Relaxed structures: I41/amd Mo2N(100) on Fm-3m SrO(100)

2 cells of Mo2N(100) on 5 of SrO(100), with [010] along [01-3]; the film is strained by +2.9% and −4.3% in the plane and −0.3% along its normal. The learned potential PET-MAD placed the film on the substrate, for up to three pairs of terminations. DFT then relaxed up to 6 Å on each side of the interface, with the rest of the substrate held and the rest of the film rigid, and the same atoms of each slab alone.

The interface (48 Mo, 24 N, 35 O and 35 Sr atoms), relaxed in r2SCAN+rVV10:
142
Lattice="3.6408 7.2816 0 -7.2816 3.6408 0 0 0 43.2" pbc="T T F"
Sr 0 0 6.95
Sr -3.641 3.641 6.95
Sr 0 3.641 6.95
Sr -3.641 7.282 6.95
Sr 0 7.282 6.95
O -1.821 1.816 7.02
O -5.462 5.457 7.02
O -1.822 5.457 7.02
O 1.819 5.457 7.02
O -1.822 9.098 7.02
O -0.001 0.001 9.501
Sr -1.82 1.822 9.5
O -3.642 3.642 9.501
O -0.001 3.642 9.501
Sr -5.461 5.463 9.5
Sr -1.82 5.463 9.5
Sr 1.821 5.463 9.5
O -3.642 7.283 9.501
O -0.001 7.283 9.501
Sr -1.82 9.104 9.5
Sr 0 0 12.081
O -1.82 1.82 12.081
Sr -3.641 3.641 12.081
Sr 0 3.641 12.081
O -5.461 5.461 12.081
O -1.82 5.461 12.081
O 1.82 5.461 12.081
Sr -3.641 7.282 12.081
Sr 0 7.282 12.081
O -1.82 9.102 12.081
O 0 0 14.655
Sr -1.82 1.82 14.655
O -3.641 3.641 14.655
O 0 3.641 14.655
Sr -5.461 5.461 14.655
Sr -1.82 5.461 14.655
Sr 1.82 5.461 14.655
O -3.641 7.282 14.655
O 0 7.282 14.655
Sr -1.82 9.102 14.655
Sr 0 0 17.23
O -1.82 1.82 17.23
Sr -3.641 3.641 17.23
Sr 0 3.641 17.23
O -5.461 5.461 17.23
O -1.82 5.461 17.23
O 1.82 5.461 17.23
Sr -3.641 7.282 17.23
Sr 0 7.282 17.23
O -1.82 9.102 17.23
Sr -1.819 9.092 19.75
Sr -1.819 1.816 19.828
O -3.667 3.585 19.83
O -0.006 3.632 19.802
Sr -5.465 5.447 19.786
Sr -1.818 5.457 19.79
Sr 1.836 5.455 19.795
O -3.602 7.305 19.815
O -0.021 7.317 19.832
O -3.61 10.888 19.833
O -5.506 5.402 22.18
O -1.81 5.445 22.201
O 1.876 5.487 22.207
O -1.854 1.832 22.346
Sr -3.593 3.686 22.433
Sr -0.006 3.662 22.363
Sr -3.704 7.186 22.412
Sr 0.081 7.189 22.419
Sr -0.04 0.073 22.459
O -1.705 8.916 23.018
Mo -1.726 8.858 24.955
N -1.459 4.091 25.222
N -0.31 1.236 25.282
N 1.476 4.872 25.336
N 0.243 7.773 25.31
Mo -2.226 2.155 25.495
Mo -5.699 4.043 25.543
Mo 0.387 3.175 25.602
Mo -3.247 5.055 25.582
Mo -0.399 5.877 25.579
Mo 2.285 6.745 25.564
Mo -3.955 7.631 25.602
Mo -0.434 1.336 27.508
Mo -1.313 4.009 27.521
Mo 1.375 4.939 27.54
Mo 0.526 7.681 27.503
N -1.361 8.615 27.53
Mo -3.261 9.574 27.522
Mo -3.909 3.019 27.605
N -5.804 4.015 27.555
N -3.192 4.987 27.565
N -3.971 7.653 27.598
Mo -5.096 5.932 27.678
Mo -2.049 6.726 27.657
N -0.461 1.338 29.64
N -1.243 4.001 29.639
Mo -2.348 2.281 29.673
Mo 0.662 3.047 29.724
Mo -5.84 4.026 29.741
Mo -3.147 4.95 29.714
N 1.354 4.978 29.655
Mo -0.534 5.92 29.694
Mo 2.498 6.686 29.693
N 0.614 7.623 29.655
Mo -4.026 7.667 29.741
Mo -1.288 8.584 29.709
Mo -0.358 1.285 31.768
Mo -3.871 3.044 31.779
Mo -1.29 4.026 31.775
Mo 1.463 4.926 31.768
Mo -5.056 5.91 31.776
Mo -2.051 6.685 31.779
Mo 0.53 7.666 31.775
Mo -3.235 9.551 31.776
N -5.753 3.982 31.866
N -3.18 4.973 31.86
N -3.933 7.623 31.866
N -1.359 8.614 31.86
N -0.463 1.335 33.877
Mo -2.381 2.296 33.914
Mo 0.733 3.014 33.921
N -1.192 3.978 33.884
N 1.358 4.976 33.877
Mo -0.56 5.937 33.914
Mo 2.553 6.654 33.921
N 0.629 7.618 33.884
Mo -5.809 4.006 34.009
Mo -3.126 4.944 34.004
Mo -3.988 7.647 34.009
Mo -1.306 8.585 34.004
Mo -0.482 1.349 35.879
Mo -1.154 3.958 35.885
Mo 1.338 4.99 35.879
Mo 0.667 7.599 35.885
Mo -4.062 3.136 35.954
Mo -4.854 5.807 35.956
Mo -2.242 6.777 35.954
Mo -3.034 9.448 35.956
N -5.96 4.083 36.275
N -2.961 4.86 36.271
N -4.139 7.724 36.275
N -1.141 8.501 36.271

The strained slab of I41/amd Mo2N(100) alone (48 Mo and 24 N atoms), relaxed in r2SCAN+rVV10:
72
Lattice="3.6408 7.2816 0 -7.2816 3.6408 0 0 0 25.6" pbc="T T F"
N -0.251 1.214 7.354
N -1.442 4.085 7.355
N 1.57 4.854 7.354
N 0.378 7.725 7.355
Mo -2.154 2.165 7.62
Mo 0.46 3.134 7.621
Mo -5.677 3.927 7.59
Mo -3.3 5.013 7.588
Mo -0.333 5.806 7.62
Mo 2.28 6.775 7.621
Mo -3.856 7.567 7.59
Mo -1.479 8.654 7.588
Mo -0.413 1.295 9.577
N -5.79 3.984 9.597
Mo -1.281 4.004 9.578
Mo 1.408 4.936 9.577
N -3.184 4.955 9.595
N -3.97 7.624 9.597
Mo 0.54 7.645 9.578
N -1.363 8.596 9.594
Mo -3.881 3.029 9.692
Mo -5.093 5.91 9.693
Mo -2.06 6.669 9.692
Mo -3.272 9.551 9.693
N -0.465 1.32 11.707
N -1.229 3.978 11.711
N 1.356 4.961 11.707
N 0.592 7.619 11.711
Mo -2.352 2.264 11.77
Mo 0.659 3.034 11.771
Mo -5.84 4.008 11.782
Mo -3.135 4.931 11.78
Mo -0.532 5.905 11.77
Mo 2.479 6.675 11.771
Mo -4.02 7.649 11.782
Mo -1.314 8.572 11.78
Mo -0.377 1.276 13.823
Mo -3.89 3.036 13.835
Mo -1.309 4.017 13.831
Mo 1.444 4.917 13.823
Mo -5.074 5.901 13.832
Mo -2.07 6.676 13.835
Mo 0.511 7.657 13.831
Mo -3.254 9.542 13.832
N -5.772 3.973 13.922
N -3.199 4.964 13.916
N -3.952 7.614 13.922
N -1.378 8.605 13.916
N -0.481 1.327 15.932
N -1.21 3.969 15.94
N 1.339 4.967 15.932
N 0.61 7.61 15.94
Mo -2.4 2.288 15.97
Mo 0.714 3.005 15.977
Mo -0.579 5.928 15.97
Mo 2.534 6.646 15.977
Mo -5.827 3.998 16.064
Mo -3.145 4.936 16.059
Mo -4.007 7.638 16.064
Mo -1.325 8.576 16.059
Mo -0.501 1.341 17.935
Mo -1.173 3.949 17.94
Mo 1.319 4.981 17.935
Mo 0.648 7.59 17.94
Mo -4.081 3.127 18.01
Mo -4.873 5.798 18.012
Mo -2.261 6.768 18.01
Mo -3.052 9.439 18.012
N -5.979 4.074 18.331
N -2.98 4.851 18.327
N -4.158 7.715 18.331
N -1.159 8.492 18.327
